Relaxed structures from a DFT study of these cases:
- tricarbonyl(2,3-dimethylbutadiene)ruthenium adsorbed on a full inhibitor layer of acetylacetone (enol) (bound by Hacac → C5H7O2* + ½ H2; 3.4 per nm²) on bare TiN(100)
- the reaction Ru(dmbd)(CO)3 → Ru(dmbd)(CO)2* + CO* (Ru(dmbd)(CO)3 = tricarbonyl(2,3-dimethylbutadiene)ruthenium) at a full inhibitor layer of acetylacetone (enol) (bound by Hacac → C5H7O2* + ½ H2; 3.4 per nm²) on bare TiN(100)
- the reaction [C5H7O2]* + Ru(dmbd)(CO)3 → [C5H7O2]Ru(dmbd)(CO)2* + CO (Ru(dmbd)(CO)3 = tricarbonyl(2,3-dimethylbutadiene)ruthenium) at a full inhibitor layer of acetylacetone (enol) (bound by Hacac → C5H7O2* + ½ H2; 3.4 per nm²) on bare TiN(100)
- the reaction Ru(dmbd)(CO)3 → Ru(CO)3* + dmbd* (Ru(dmbd)(CO)3 = tricarbonyl(2,3-dimethylbutadiene)ruthenium) at a full inhibitor layer of acetylacetone (enol) (bound by Hacac → C5H7O2* + ½ H2; 3.4 per nm²) on bare TiN(100)
- tricarbonyl(2,3-dimethylbutadiene)ruthenium adsorbed on a full inhibitor layer of acetylacetone (enol) (bound by Hacac → C5H7O2* + ½ H2; 3.4 per nm²), less one molecule per cell, on bare TiN(100)
- the reaction Ru(dmbd)(CO)3 → Ru(dmbd)(CO)2* + CO* (Ru(dmbd)(CO)3 = tricarbonyl(2,3-dimethylbutadiene)ruthenium) at a full inhibitor layer of acetylacetone (enol) (bound by Hacac → C5H7O2* + ½ H2; 3.4 per nm²), less one molecule per cell, on bare TiN(100)
- the reaction Ru(dmbd)(CO)3 → Ru(CO)3* + dmbd* (Ru(dmbd)(CO)3 = tricarbonyl(2,3-dimethylbutadiene)ruthenium) at a full inhibitor layer of acetylacetone (enol) (bound by Hacac → C5H7O2* + ½ H2; 3.4 per nm²), less one molecule per cell, on bare TiN(100)
- the reaction [C5H7O2]* + Ru(dmbd)(CO)3 → [C5H7O2]Ru(dmbd)(CO)2* + CO (Ru(dmbd)(CO)3 = tricarbonyl(2,3-dimethylbutadiene)ruthenium) at a full inhibitor layer of acetylacetone (enol) (bound by Hacac → C5H7O2* + ½ H2; 3.4 per nm²), less one molecule per cell, on bare TiN(100)

They can include metastable forms and reference structures, such as a clean host or a free molecule. Learned potentials proposed many of the starting structures, and made any amorphous part.

A slab (C39H52N80O15RuTi80), relaxed in r2SCAN+rVV10 with the first 80 atoms held:
267
Lattice="13.3585 0 0 0 13.3585 0 0 0 30" pbc="T T F"
N 0 0 6
N 6.679 0 6
Ti 4.676 0.668 6
Ti 11.355 0.668 6
N 2.672 1.336 6
N 9.351 1.336 6
Ti 0.668 2.004 6
Ti 7.347 2.004 6
N 5.343 2.672 6
N 12.023 2.672 6
Ti 3.34 3.34 6
Ti 10.019 3.34 6
N 1.336 4.008 6
N 8.015 4.008 6
Ti 6.011 4.676 6
Ti 12.691 4.676 6
N 4.008 5.343 6
N 10.687 5.343 6
Ti 2.004 6.011 6
Ti 8.683 6.011 6
N 0 6.679 6
N 6.679 6.679 6
Ti 4.676 7.347 6
Ti 11.355 7.347 6
N 2.672 8.015 6
N 9.351 8.015 6
Ti 0.668 8.683 6
Ti 7.347 8.683 6
N 5.343 9.351 6
N 12.023 9.351 6
Ti 3.34 10.019 6
Ti 10.019 10.019 6
N 1.336 10.687 6
N 8.015 10.687 6
Ti 6.011 11.355 6
Ti 12.691 11.355 6
N 4.008 12.023 6
N 10.687 12.023 6
Ti 2.004 12.691 6
Ti 8.683 12.691 6
Ti 0 0 8.112
Ti 6.679 0 8.112
N 4.676 0.668 8.112
N 11.355 0.668 8.112
Ti 2.672 1.336 8.112
Ti 9.351 1.336 8.112
N 0.668 2.004 8.112
N 7.347 2.004 8.112
Ti 5.343 2.672 8.112
Ti 12.023 2.672 8.112
N 3.34 3.34 8.112
N 10.019 3.34 8.112
Ti 1.336 4.008 8.112
Ti 8.015 4.008 8.112
N 6.011 4.676 8.112
N 12.691 4.676 8.112
Ti 4.008 5.343 8.112
Ti 10.687 5.343 8.112
N 2.004 6.011 8.112
N 8.683 6.011 8.112
Ti 0 6.679 8.112
Ti 6.679 6.679 8.112
N 4.676 7.347 8.112
N 11.355 7.347 8.112
Ti 2.672 8.015 8.112
Ti 9.351 8.015 8.112
N 0.668 8.683 8.112
N 7.347 8.683 8.112
Ti 5.343 9.351 8.112
Ti 12.023 9.351 8.112
N 3.34 10.019 8.112
N 10.019 10.019 8.112
Ti 1.336 10.687 8.112
Ti 8.015 10.687 8.112
N 6.011 11.355 8.112
N 12.691 11.355 8.112
Ti 4.008 12.023 8.112
Ti 10.687 12.023 8.112
N 2.004 12.691 8.112
N 8.683 12.691 8.112
N 6.678 0.002 10.242
N 13.357 0.002 10.24
Ti 4.64 0.658 10.221
Ti 11.319 0.658 10.221
Ti 0.7 2.005 10.229
Ti 7.38 2.004 10.23
N 5.343 2.672 10.237
N 12.022 2.672 10.236
Ti 3.308 3.336 10.232
Ti 9.988 3.336 10.232
Ti 6.046 4.686 10.216
Ti 12.725 4.686 10.216
N 4.009 5.341 10.241
N 10.688 5.341 10.241
Ti 1.982 6.022 10.225
Ti 8.662 6.022 10.226
Ti 4.672 7.352 10.231
Ti 11.35 7.352 10.232
Ti 0.696 8.668 10.222
Ti 7.375 8.668 10.223
N 5.344 9.351 10.241
N 12.023 9.351 10.241
Ti 3.314 10.036 10.224
Ti 9.992 10.036 10.224
Ti 6.017 11.35 10.233
Ti 12.695 11.349 10.231
Ti 2.026 12.683 10.227
Ti 8.705 12.683 10.229
N 2.672 1.333 10.267
N 9.351 1.333 10.269
N 1.336 4.011 10.26
N 8.015 4.011 10.26
N 6.672 6.685 10.258
N 13.351 6.686 10.257
N 2.679 8.015 10.261
N 9.358 8.016 10.262
N 1.33 10.687 10.261
N 8.01 10.687 10.263
N 4.015 12.017 10.26
N 10.694 12.017 10.26
Ti 5.338 2.673 12.207
Ti 12.018 2.673 12.206
Ti 4.007 5.352 12.221
Ti 10.687 5.352 12.222
Ti 5.345 9.35 12.221
Ti 12.024 9.35 12.22
Ti 0 13.349 12.216
Ti 6.679 13.35 12.218
N 4.699 0.674 12.327
N 11.38 0.674 12.325
N 0.652 1.998 12.342
N 7.332 1.998 12.343
N 5.985 4.672 12.307
N 12.665 4.672 12.306
N 2.019 6.008 12.303
N 8.698 6.008 12.303
N 4.672 7.345 12.327
N 11.351 7.346 12.327
N 0.656 8.687 12.29
N 7.335 8.687 12.293
N 3.353 10.011 12.297
N 10.033 10.011 12.298
N 6.014 11.354 12.326
N 12.694 11.354 12.324
N 1.989 12.694 12.304
N 8.669 12.695 12.308
Ti 2.67 1.33 12.422
Ti 9.354 1.331 12.426
N 3.356 3.351 12.364
N 10.036 3.352 12.362
Ti 1.342 4.003 12.393
Ti 8.023 4.003 12.391
Ti 0.008 6.675 12.394
Ti 6.686 6.673 12.396
Ti 2.678 8.019 12.424
Ti 9.357 8.019 12.425
Ti 1.335 10.681 12.424
Ti 8.015 10.681 12.428
Ti 4.003 12.025 12.406
Ti 10.684 12.025 12.406
O 2.795 1.224 14.41
O 9.493 1.243 14.417
O 1.066 4.184 14.376
O 7.757 4.185 14.373
O 6.583 6.775 14.392
O 13.265 6.789 14.392
O 2.614 8.039 14.372
O 9.294 8.039 14.374
O 1.34 10.645 14.371
O 8.023 10.646 14.378
O 4.045 11.984 14.374
O 10.733 11.995 14.372
H 12.306 2.19 14.819
H 5.642 2.172 14.887
H 7.343 1.872 15.219
C 6.808 3.946 15.185
C 0.106 3.959 15.179
H 0.619 1.875 15.269
C 3.38 1.274 15.539
C 6.501 2.507 15.486
C 13.126 2.525 15.471
C 6.089 6.318 15.467
C 12.767 6.336 15.466
C 10.041 1.268 15.564
H 3.5 3.402 15.623
C 2.282 8.092 15.596
C 8.963 8.091 15.599
C 1.435 10.463 15.624
C 8.114 10.461 15.63
C 4.278 12.286 15.58
C 10.958 12.286 15.582
H 10.028 3.397 15.703
C 6.054 4.953 15.805
C 12.718 4.97 15.8
H 4.851 7.995 15.927
H 11.53 8.013 15.928
H 12.166 10.559 15.942
H 3.206 6.195 15.955
H 9.919 6.212 15.964
H 5.481 10.56 15.962
H 0.397 12.292 16.033
H 7.082 12.294 16.036
C 4.075 0.208 16.126
C 10.737 0.197 16.143
C 1.798 9.25 16.227
C 8.476 9.246 16.231
C 3.257 2.571 16.29
C 9.871 2.536 16.357
H 8.217 6.236 16.361
H 1.518 6.263 16.407
C 2.448 6.836 16.404
C 9.133 6.829 16.399
C 5.57 7.344 16.429
C 12.255 7.366 16.427
H 6.207 2.358 16.526
H 12.758 2.396 16.488
C 4.719 11.158 16.467
C 11.406 11.151 16.456
C 1.162 11.661 16.489
C 7.835 11.656 16.501
H 2.222 2.727 16.605
H 12.098 4.685 16.641
H 3.863 10.497 16.631
H 10.552 10.486 16.622
H 2.066 12.27 16.564
H 8.743 12.258 16.593
H 8.844 2.61 16.724
H 5.443 4.67 16.653
H 6.411 7.98 16.72
H 13.096 8.005 16.708
H 4.434 0.362 17.138
H 11.056 0.334 17.169
H 3.895 2.602 17.172
H 10.541 2.585 17.213
H 5.122 6.902 17.316
H 11.814 6.928 17.32
H 1.713 9.207 17.307
H 8.388 9.201 17.311
H 9.354 7.037 17.447
H 2.707 7.051 17.441
H 5.09 11.502 17.431
H 11.784 11.487 17.421
H 0.861 11.382 17.499
H 7.516 11.368 17.502
H 0.509 0.948 17.846
H 2.256 0.827 18.314
C 1.234 0.952 18.652
O 2.875 4.686 18.866
H 12.17 -0.001 19.219
O 11.747 3.438 19.333
C 2.209 3.886 19.342
C 12.792 3.111 19.679
H 3.475 1.07 19.849
H 12.995 11.935 19.845
C 0.81 0.359 19.89
C 12.85 13.01 19.997
Ru 1.171 2.525 20.201
C 2.897 1.264 20.746
C 1.692 0.523 20.998
H 12.367 13.147 20.963
H 3.496 1.518 21.613
C 1.043 3.351 21.919
C 1.378 0.006 22.369
H 1.72 12.329 22.456
H 0.314 0.025 22.598
O 0.985 3.82 22.963
H 1.905 0.587 23.126

A slab (C39H52N80O15RuTi80), relaxed in r2SCAN+rVV10 with the first 80 atoms held:
267
Lattice="13.3585 0 0 0 13.3585 0 0 0 30" pbc="T T F"
N 0 0 6
N 6.679 0 6
Ti 4.676 0.668 6
Ti 11.355 0.668 6
N 2.672 1.336 6
N 9.351 1.336 6
Ti 0.668 2.004 6
Ti 7.347 2.004 6
N 5.343 2.672 6
N 12.023 2.672 6
Ti 3.34 3.34 6
Ti 10.019 3.34 6
N 1.336 4.008 6
N 8.015 4.008 6
Ti 6.011 4.676 6
Ti 12.691 4.676 6
N 4.008 5.343 6
N 10.687 5.343 6
Ti 2.004 6.011 6
Ti 8.683 6.011 6
N 0 6.679 6
N 6.679 6.679 6
Ti 4.676 7.347 6
Ti 11.355 7.347 6
N 2.672 8.015 6
N 9.351 8.015 6
Ti 0.668 8.683 6
Ti 7.347 8.683 6
N 5.343 9.351 6
N 12.023 9.351 6
Ti 3.34 10.019 6
Ti 10.019 10.019 6
N 1.336 10.687 6
N 8.015 10.687 6
Ti 6.011 11.355 6
Ti 12.691 11.355 6
N 4.008 12.023 6
N 10.687 12.023 6
Ti 2.004 12.691 6
Ti 8.683 12.691 6
Ti 0 0 8.112
Ti 6.679 0 8.112
N 4.676 0.668 8.112
N 11.355 0.668 8.112
Ti 2.672 1.336 8.112
Ti 9.351 1.336 8.112
N 0.668 2.004 8.112
N 7.347 2.004 8.112
Ti 5.343 2.672 8.112
Ti 12.023 2.672 8.112
N 3.34 3.34 8.112
N 10.019 3.34 8.112
Ti 1.336 4.008 8.112
Ti 8.015 4.008 8.112
N 6.011 4.676 8.112
N 12.691 4.676 8.112
Ti 4.008 5.343 8.112
Ti 10.687 5.343 8.112
N 2.004 6.011 8.112
N 8.683 6.011 8.112
Ti 0 6.679 8.112
Ti 6.679 6.679 8.112
N 4.676 7.347 8.112
N 11.355 7.347 8.112
Ti 2.672 8.015 8.112
Ti 9.351 8.015 8.112
N 0.668 8.683 8.112
N 7.347 8.683 8.112
Ti 5.343 9.351 8.112
Ti 12.023 9.351 8.112
N 3.34 10.019 8.112
N 10.019 10.019 8.112
Ti 1.336 10.687 8.112
Ti 8.015 10.687 8.112
N 6.011 11.355 8.112
N 12.691 11.355 8.112
Ti 4.008 12.023 8.112
Ti 10.687 12.023 8.112
N 2.004 12.691 8.112
N 8.683 12.691 8.112
N 6.678 0.003 10.242
N 13.357 0.003 10.24
Ti 4.642 0.657 10.215
Ti 11.319 0.658 10.216
Ti 0.699 2.007 10.229
Ti 7.379 2.008 10.232
N 5.344 2.672 10.236
N 12.023 2.672 10.237
Ti 3.308 3.339 10.227
Ti 9.985 3.34 10.23
Ti 6.048 4.686 10.222
Ti 12.726 4.687 10.221
N 4.009 5.342 10.24
N 10.688 5.341 10.243
Ti 1.981 6.021 10.228
Ti 8.661 6.019 10.23
Ti 4.67 7.353 10.232
Ti 11.35 7.352 10.234
Ti 0.692 8.665 10.225
Ti 7.374 8.666 10.225
N 5.343 9.351 10.241
N 12.022 9.351 10.242
Ti 3.311 10.033 10.221
Ti 9.992 10.034 10.224
Ti 12.693 11.35 10.231
Ti 6.016 11.35 10.231
Ti 2.026 12.68 10.223
Ti 8.705 12.68 10.226
N 2.672 1.332 10.258
N 9.351 1.333 10.26
N 1.335 4.01 10.265
N 8.014 4.01 10.27
N 6.672 6.685 10.261
N 13.351 6.684 10.263
N 2.677 8.015 10.262
N 9.357 8.014 10.264
N 1.328 10.686 10.26
N 8.009 10.686 10.261
N 4.015 12.016 10.255
N 10.694 12.017 10.259
Ti 5.347 2.67 12.206
Ti 12.028 2.67 12.206
Ti 4.008 5.354 12.216
Ti 10.686 5.351 12.22
Ti 5.342 9.352 12.221
Ti 12.022 9.351 12.222
Ti 0.002 13.35 12.218
Ti 6.68 13.35 12.221
N 4.702 0.67 12.304
N 11.381 0.673 12.309
N 3.356 3.344 12.339
N 10.034 3.346 12.346
N 5.986 4.67 12.326
N 12.667 4.668 12.327
N 2.019 6.009 12.305
N 8.696 6.006 12.311
N 4.671 7.349 12.326
N 11.353 7.347 12.329
N 0.653 8.69 12.3
N 7.333 8.691 12.298
N 3.35 10.016 12.288
N 10.031 10.016 12.295
N 6.015 11.356 12.325
N 12.693 11.357 12.324
N 1.988 12.694 12.299
N 8.668 12.694 12.304
Ti 2.665 1.338 12.388
Ti 9.344 1.342 12.394
N 0.652 1.991 12.361
N 7.329 1.991 12.362
Ti 1.34 4.01 12.415
Ti 8.01 4.012 12.431
Ti 0.004 6.674 12.415
Ti 6.683 6.678 12.409
Ti 2.67 8.024 12.427
Ti 9.351 8.021 12.428
Ti 1.328 10.686 12.42
Ti 8.009 10.683 12.424
Ti 4 12.027 12.391
Ti 10.68 12.03 12.4
O 2.949 1.141 14.368
O 9.597 1.173 14.375
O 1.227 4.108 14.394
O 7.861 4.09 14.427
O 6.635 6.708 14.374
O 13.325 6.692 14.389
O 2.653 8.088 14.373
O 9.344 8.057 14.378
O 1.378 10.69 14.366
O 8.067 10.661 14.374
O 4.102 11.901 14.388
O 10.781 11.946 14.394
H 5.083 3.14 14.826
H 11.648 3.197 14.918
C 3.912 1.374 15.167
C 10.518 1.405 15.22
H 3.397 3.456 15.217
H 9.961 3.472 15.302
H 0.277 1.934 15.527
C 4.242 2.81 15.454
C 10.815 2.842 15.541
C 0.632 4.03 15.517
C 4.599 12.353 15.464
C 11.246 12.39 15.488
C 7.307 4.074 15.573
C 6.404 6.419 15.584
C 13.111 6.379 15.597
C 9.247 8.237 15.63
C 2.548 8.27 15.624
C 1.695 10.637 15.594
C 8.387 10.603 15.601
H 7.309 1.944 15.722
C 4.657 0.362 15.79
C 11.252 0.39 15.853
H 5.186 8.139 15.942
H 5.816 10.664 15.945
H 12.488 10.711 15.934
H 3.552 6.42 16.007
H 10.277 6.402 16.029
H 11.911 8.102 15.994
H 0.744 12.52 15.956
H 7.425 12.478 15.963
C 13.323 5.094 16.134
C 6.618 5.15 16.149
C 0.696 2.691 16.198
C 8.874 9.449 16.233
C 2.171 9.48 16.229
H 2.449 12.491 16.345
H 1.735 2.394 16.35
C 7.461 2.807 16.373
C 5.092 11.322 16.433
C 11.763 11.353 16.439
C 1.529 11.902 16.391
C 8.206 11.862 16.405
H 9.122 12.456 16.379
H 4.572 2.96 16.482
C 9.53 7.042 16.499
C 2.839 7.084 16.498
C 12.665 7.493 16.498
C 5.953 7.555 16.455
H 5.284 0.647 16.626
H 11.137 2.98 16.574
H 8.621 6.444 16.601
H 6.803 8.226 16.613
H 11.832 0.664 16.725
H 1.926 6.506 16.661
H 0.159 8.149 16.691
H 4.241 10.692 16.707
H 10.925 10.709 16.717
H 8.48 2.73 16.76
H 0.161 2.674 17.146
H 12.975 4.929 17.147
H 6.774 2.771 17.218
H 6.289 5.016 17.173
H 2.242 9.515 17.31
H 8.956 9.49 17.313
H 5.528 11.757 17.329
H 12.202 11.783 17.336
H 5.584 7.22 17.424
H 7.975 11.648 17.449
H 1.311 11.696 17.44
H 12.282 7.131 17.451
H 9.858 7.33 17.498
H 3.216 7.387 17.474
H 2.559 4.092 17.626
H 3.853 5.21 18.224
H 2.397 1.858 18.502
C 3.154 4.42 18.468
H 4.083 1.477 18.803
C 3.204 1.976 19.225
C 3.506 3.428 19.447
O 12.921 3.494 19.598
O 1.366 7.781 19.585
C 0.528 4.039 19.895
H 4.676 5.896 19.874
C 1.639 6.709 19.883
H 2.93 1.451 20.139
Ru 2.151 4.928 20.36
C 4.108 3.921 20.641
C 4.286 5.346 20.723
H 5.508 2.644 21.611
H 4.606 5.735 21.683
C 4.498 3.029 21.781
H 3.833 2.175 21.901
C 1.709 4.977 22.22
H 4.516 3.587 22.716
O 1.481 4.997 23.343

A slab (C34H45N80O13RuTi80), relaxed in r2SCAN+rVV10 with the first 80 atoms held:
253
Lattice="13.3585 0 0 0 13.3585 0 0 0 30" pbc="T T F"
N 0 0 6
N 6.679 0 6
Ti 4.676 0.668 6
Ti 11.355 0.668 6
N 2.672 1.336 6
N 9.351 1.336 6
Ti 0.668 2.004 6
Ti 7.347 2.004 6
N 5.343 2.672 6
N 12.023 2.672 6
Ti 3.34 3.34 6
Ti 10.019 3.34 6
N 1.336 4.008 6
N 8.015 4.008 6
Ti 6.011 4.676 6
Ti 12.691 4.676 6
N 4.008 5.343 6
N 10.687 5.343 6
Ti 2.004 6.011 6
Ti 8.683 6.011 6
N 0 6.679 6
N 6.679 6.679 6
Ti 4.676 7.347 6
Ti 11.355 7.347 6
N 2.672 8.015 6
N 9.351 8.015 6
Ti 0.668 8.683 6
Ti 7.347 8.683 6
N 5.343 9.351 6
N 12.023 9.351 6
Ti 3.34 10.019 6
Ti 10.019 10.019 6
N 1.336 10.687 6
N 8.015 10.687 6
Ti 6.011 11.355 6
Ti 12.691 11.355 6
N 4.008 12.023 6
N 10.687 12.023 6
Ti 2.004 12.691 6
Ti 8.683 12.691 6
Ti 0 0 8.112
Ti 6.679 0 8.112
N 4.676 0.668 8.112
N 11.355 0.668 8.112
Ti 2.672 1.336 8.112
Ti 9.351 1.336 8.112
N 0.668 2.004 8.112
N 7.347 2.004 8.112
Ti 5.343 2.672 8.112
Ti 12.023 2.672 8.112
N 3.34 3.34 8.112
N 10.019 3.34 8.112
Ti 1.336 4.008 8.112
Ti 8.015 4.008 8.112
N 6.011 4.676 8.112
N 12.691 4.676 8.112
Ti 4.008 5.343 8.112
Ti 10.687 5.343 8.112
N 2.004 6.011 8.112
N 8.683 6.011 8.112
Ti 0 6.679 8.112
Ti 6.679 6.679 8.112
N 4.676 7.347 8.112
N 11.355 7.347 8.112
Ti 2.672 8.015 8.112
Ti 9.351 8.015 8.112
N 0.668 8.683 8.112
N 7.347 8.683 8.112
Ti 5.343 9.351 8.112
Ti 12.023 9.351 8.112
N 3.34 10.019 8.112
N 10.019 10.019 8.112
Ti 1.336 10.687 8.112
Ti 8.015 10.687 8.112
N 6.011 11.355 8.112
N 12.691 11.355 8.112
Ti 4.008 12.023 8.112
Ti 10.687 12.023 8.112
N 2.004 12.691 8.112
N 8.683 12.691 8.112
N 6.679 0.006 10.237
Ti 11.32 0.645 10.227
Ti 4.641 0.658 10.21
Ti 0.698 2.005 10.219
Ti 7.378 2.018 10.224
N 5.342 2.676 10.234
N 12.019 2.668 10.238
Ti 3.307 3.337 10.223
Ti 9.985 3.338 10.226
Ti 6.048 4.694 10.218
Ti 12.72 4.682 10.219
N 4.006 5.342 10.238
N 10.688 5.345 10.247
Ti 1.968 6.019 10.227
Ti 8.654 5.997 10.218
Ti 4.674 7.351 10.225
Ti 11.388 7.356 10.242
N 9.361 8.017 10.235
Ti 0.68 8.678 10.245
Ti 7.348 8.669 10.209
N 5.337 9.352 10.233
N 12.028 9.351 10.244
Ti 3.313 10.03 10.229
Ti 10.031 10.053 10.236
N 8.014 10.689 10.236
Ti 5.998 11.357 10.224
Ti 2.025 12.675 10.234
Ti 8.706 12.693 10.221
N -0.001 13.354 10.246
N 2.671 1.33 10.257
N 9.352 1.337 10.254
N 1.332 4.008 10.26
N 8.012 4.009 10.268
N 6.673 6.685 10.255
N 13.356 6.683 10.27
N 2.674 8.013 10.259
N 1.333 10.684 10.283
Ti 12.699 11.333 10.253
N 4.012 12.017 10.258
N 10.699 12.022 10.274
Ti 6.678 0.001 12.21
Ti 5.346 2.672 12.199
Ti 12.02 2.666 12.203
Ti 4.01 5.349 12.211
Ti 10.682 5.347 12.227
Ti 9.352 8.018 12.204
Ti 5.343 9.35 12.213
Ti 0.004 13.347 12.222
N 4.702 0.678 12.299
N 11.375 0.681 12.337
N 0.649 1.981 12.332
N 7.321 1.997 12.342
N 3.358 3.348 12.331
N 10.03 3.355 12.338
N 5.981 4.679 12.324
N 12.661 4.661 12.32
N 2.016 5.991 12.299
N 8.697 6.025 12.321
N 4.68 7.347 12.318
N 0.665 8.682 12.318
N 7.353 8.699 12.314
Ti 12.032 9.357 12.282
N 3.366 10.013 12.313
Ti 8.007 10.692 12.255
N 6.029 11.353 12.333
N 1.995 12.691 12.33
N 8.663 12.691 12.321
Ti 2.668 1.333 12.379
Ti 9.326 1.348 12.373
Ti 1.337 4.001 12.402
Ti 7.997 4.032 12.436
Ti 6.687 6.698 12.41
Ti 13.352 6.66 12.431
N 11.33 7.346 12.366
Ti 2.668 8.002 12.397
N 10.012 10.01 12.355
N 12.703 11.362 12.365
Ti 4.014 12.031 12.387
Ti 10.672 12.036 12.424
Ti 1.366 10.676 12.463
O 2.7 7.904 14.334
O 2.926 1.262 14.375
O 9.419 1.319 14.375
O 1.188 3.962 14.361
O 7.778 4.11 14.416
O 0.022 6.616 14.424
O 6.713 6.799 14.377
O 4.198 12.049 14.401
O 1.58 10.584 14.463
O 10.698 12.114 14.47
O 11.925 9.341 14.595
O 7.996 10.522 14.592
H 11.493 3.33 14.977
H 4.973 3.395 15.011
C 3.88 1.551 15.164
H 3.234 3.596 15.23
H 9.793 3.686 15.228
C 10.282 1.597 15.256
O 9.749 6.168 15.382
C 11.128 9.257 15.422
C 8.562 9.91 15.389
H 13.089 11.598 15.392
C 4.804 12.595 15.368
H 0.324 1.794 15.5
C 4.09 2.998 15.529
C 10.6 3.036 15.544
C 0.651 3.9 15.513
C 11.267 12.679 15.457
C 7.316 4.162 15.601
C 6.54 6.55 15.612
C 2.857 8.103 15.573
C 2.148 10.512 15.6
C 4.745 0.596 15.706
C 0.038 6.316 15.651
H 7.377 2.034 15.781
C 9.549 7.203 15.827
C 11.031 0.621 15.917
H 5.363 8.308 15.919
H 5.64 10.687 15.866
H 1.917 12.63 15.897
H 4.019 6.347 15.952
C 12.375 11.941 16.142
C 0.66 2.563 16.2
C 0.141 5.012 16.173
C 6.758 5.3 16.202
H 0.333 8.353 16.22
C 2.719 9.361 16.168
C 5.651 11.707 16.242
H 2.324 6.191 16.334
H 6.679 12.079 16.263
C 7.424 2.907 16.431
C 3.17 6.88 16.387
H 5.412 0.925 16.493
H 1.677 2.289 16.489
C 6.109 7.716 16.453
C 2.116 11.735 16.485
H 4.294 3.118 16.596
H 10.854 3.194 16.594
C 13.289 7.436 16.644
H 6.974 8.361 16.624
Ru 9.68 8.971 16.604
H 11.655 0.959 16.732
H 11.999 11.055 16.653
H 8.387 2.876 16.949
H 12.242 7.608 16.884
H 12.872 12.578 16.868
H 3.06 11.852 17.015
H 0.027 2.562 17.086
H 6.641 2.863 17.188
H 13.266 4.895 17.225
H 6.476 5.202 17.244
H 3.004 9.44 17.211
H 1.343 11.618 17.247
H 5.279 11.716 17.27
H 3.374 7.11 17.432
H 5.708 7.408 17.417
H 0.451 7.199 17.572
H 9.53 11.622 17.718
C 9.848 10.63 18.022
H 10.806 7.018 18.42
C 10.564 8.076 18.403
H 7.292 11.231 18.373
H 6.659 9.589 18.533
H 10.839 10.607 18.462
C 8.827 9.759 18.551
H 8.423 6.412 18.705
C 9.202 8.407 18.738
H 11.371 8.711 18.755
C 7.451 10.267 18.85
H 7.219 7.627 19.149
C 8.266 7.35 19.24
H 7.351 10.413 19.931
H 8.476 7.164 20.298
